Relaxed structures: P63/mmc WSe2(0001) on P4mm BaTiO3(100)

5 cells of WSe2(0001) on 3 of BaTiO3(100), with [1-100] along [011]; the film is strained by +3.2% and −1.0% in the plane and −0.2% along its normal. The learned potential PET-MAD placed the film on the substrate, for up to three pairs of terminations. DFT then relaxed up to 6 Å on each side of the interface, with the rest of the substrate held and the rest of the film rigid, and the same atoms of each slab alone.

The interface (15 Ba, 45 O, 40 Se, 15 Ti and 20 W atoms), relaxed in r2SCAN+rVV10:
135
Lattice="3.9762 4.0379 0 -7.9523 4.0379 0 0 0 57.6" pbc="T T F"
O 0.096 1.929 6.768
O -5.917 3.887 6.79
O -1.941 3.887 6.79
O 2.035 3.887 6.79
O -3.88 5.967 6.768
O 0.096 5.967 6.768
Ti -2.064 2.096 6.9
Ti 1.912 2.096 6.9
Ti -2.064 6.134 6.9
Ba -3.995 4.047 8.7
Ba -0.019 4.047 8.7
Ba 3.957 4.047 8.7
O -1.966 1.966 8.78
O -5.942 6.004 8.78
O -1.965 6.004 8.78
O 0.048 1.962 10.768
Ti -2.057 2.101 10.785
Ti 1.919 2.101 10.785
O -5.945 3.935 10.77
O -1.969 3.935 10.77
O 2.007 3.935 10.77
O -3.928 6 10.768
O 0.048 6 10.768
Ti -2.057 6.139 10.785
Ba 0 0.013 12.753
O -1.988 1.974 12.753
Ba -3.976 4.051 12.753
Ba 0 4.051 12.753
O -5.964 6.012 12.753
O -1.988 6.012 12.753
O 0 1.974 14.741
Ti -1.988 2.087 14.741
Ti 1.988 2.087 14.741
O -5.964 3.953 14.741
O -1.988 3.953 14.741
O 1.988 3.953 14.741
O -3.976 6.012 14.741
O 0 6.012 14.741
Ti -1.988 6.125 14.741
Ba 0 0.013 16.73
O -1.988 1.974 16.73
Ba -3.976 4.051 16.73
Ba 0 4.051 16.73
O -5.964 6.012 16.73
O -1.988 6.012 16.73
O 0 1.974 18.718
Ti -1.988 2.087 18.718
Ti 1.988 2.087 18.718
O -5.964 3.953 18.718
O -1.988 3.953 18.718
O 1.988 3.953 18.718
O -3.976 6.012 18.718
O 0 6.012 18.718
Ti -1.988 6.125 18.718
Ba 0.003 0.01 20.683
O -1.99 1.975 20.684
Ba -3.974 4.049 20.683
Ba 0.003 4.049 20.683
O -5.967 6.011 20.682
O -1.991 6.011 20.682
O -0.009 1.981 22.713
Ti -1.97 2.076 22.739
Ti 2.004 2.074 22.74
O -5.968 3.97 22.717
O -1.99 3.97 22.72
O 1.985 3.969 22.714
O -3.985 6.018 22.71
O -0.009 6.02 22.709
Ti -1.972 6.111 22.74
Ba 0.004 0.015 24.591
O -1.998 1.966 24.625
Ba -3.971 4.051 24.592
Ba 0.015 4.063 24.598
O -5.968 6.012 24.625
O -1.992 6.011 24.625
Se -4.217 2.214 27.857
Se -1.037 3.015 27.864
Se 2.15 3.823 27.858
Se -6.588 4.635 27.865
Se -3.418 5.454 27.864
W -0.494 1.148 29.512
W -2.883 3.574 29.512
W 0.302 4.382 29.512
W -5.266 5.997 29.516
W -2.084 6.802 29.516
Se -4.21 2.212 31.165
Se -1.032 3.02 31.162
Se 2.148 3.83 31.165
Se -6.599 4.635 31.167
Se -3.417 5.442 31.167
Se -2.389 1.599 34.485
Se 0.792 2.406 34.485
Se -4.775 4.022 34.485
Se -1.594 4.829 34.485
Se -3.98 7.252 34.485
W -0.539 1.048 36.139
W -2.925 3.471 36.139
W 0.256 4.278 36.139
W -5.31 5.894 36.139
W -2.129 6.701 36.139
Se -2.39 1.599 37.794
Se 0.791 2.407 37.794
Se -4.775 4.022 37.794
Se -1.595 4.829 37.794
Se -3.98 7.252 37.794
Se -0.533 1.045 41.017
Se -2.918 3.468 41.017
Se 0.263 4.275 41.017
Se -5.304 5.89 41.017
Se -2.123 6.698 41.017
W -2.382 1.596 42.67
W 0.799 2.404 42.67
W -4.768 4.019 42.67
W -1.587 4.827 42.67
W -3.973 7.249 42.67
Se -0.531 1.045 44.323
Se -2.917 3.467 44.323
Se 0.264 4.275 44.323
Se -5.303 5.89 44.323
Se -2.122 6.698 44.323
Se -2.388 1.627 47.649
Se 0.793 2.434 47.649
Se -4.773 4.049 47.649
Se -1.592 4.857 47.649
Se -3.978 7.28 47.649
W -0.539 1.075 49.298
W -2.925 3.498 49.298
W 0.256 4.305 49.298
W -5.31 5.92 49.298
W -2.129 6.728 49.298
Se -2.387 1.626 50.949
Se 0.794 2.433 50.949
Se -4.773 4.048 50.949
Se -1.592 4.856 50.949
Se -3.977 7.279 50.949

The strained slab of P63/mmc WSe2(0001) alone (40 Se and 20 W atoms), relaxed in r2SCAN+rVV10:
60
Lattice="3.9762 4.0379 0 -7.9523 4.0379 0 0 0 36" pbc="T T F"
Se -4.21 2.228 6.474
Se -1.03 3.035 6.474
Se 2.151 3.843 6.474
Se -6.596 4.65 6.474
Se -3.415 5.458 6.474
W -0.492 1.165 8.125
W -2.878 3.588 8.125
W 0.303 4.395 8.125
W -5.263 6.011 8.125
W -2.083 6.818 8.125
Se -4.21 2.228 9.775
Se -1.029 3.036 9.775
Se 2.152 3.843 9.775
Se -6.595 4.651 9.775
Se -3.415 5.459 9.775
Se -2.348 1.664 13.021
Se 0.833 2.471 13.021
Se -4.734 4.087 13.021
Se -1.553 4.894 13.021
Se -3.938 7.317 13.021
W -0.498 1.113 14.675
W -2.883 3.536 14.675
W 0.298 4.343 14.675
W -5.269 5.959 14.675
W -2.088 6.766 14.675
Se -2.348 1.664 16.33
Se 0.832 2.472 16.33
Se -4.734 4.087 16.33
Se -1.553 4.894 16.33
Se -3.939 7.317 16.33
Se -0.491 1.11 19.553
Se -2.877 3.533 19.553
Se 0.304 4.34 19.553
Se -5.263 5.955 19.553
Se -2.082 6.763 19.553
W -2.341 1.661 21.206
W 0.84 2.469 21.206
W -4.727 4.084 21.206
W -1.546 4.892 21.206
W -3.932 7.315 21.206
Se -0.49 1.11 22.859
Se -2.876 3.533 22.859
Se 0.305 4.34 22.859
Se -5.261 5.955 22.859
Se -2.08 6.763 22.859
Se -2.346 1.692 26.185
Se 0.835 2.499 26.185
Se -4.732 4.114 26.185
Se -1.551 4.922 26.185
Se -3.937 7.345 26.185
W -0.498 1.14 27.834
W -2.883 3.563 27.834
W 0.298 4.37 27.834
W -5.269 5.985 27.834
W -2.088 6.793 27.834
Se -2.346 1.691 29.485
Se 0.835 2.498 29.485
Se -4.731 4.114 29.485
Se -1.55 4.921 29.485
Se -3.936 7.344 29.485
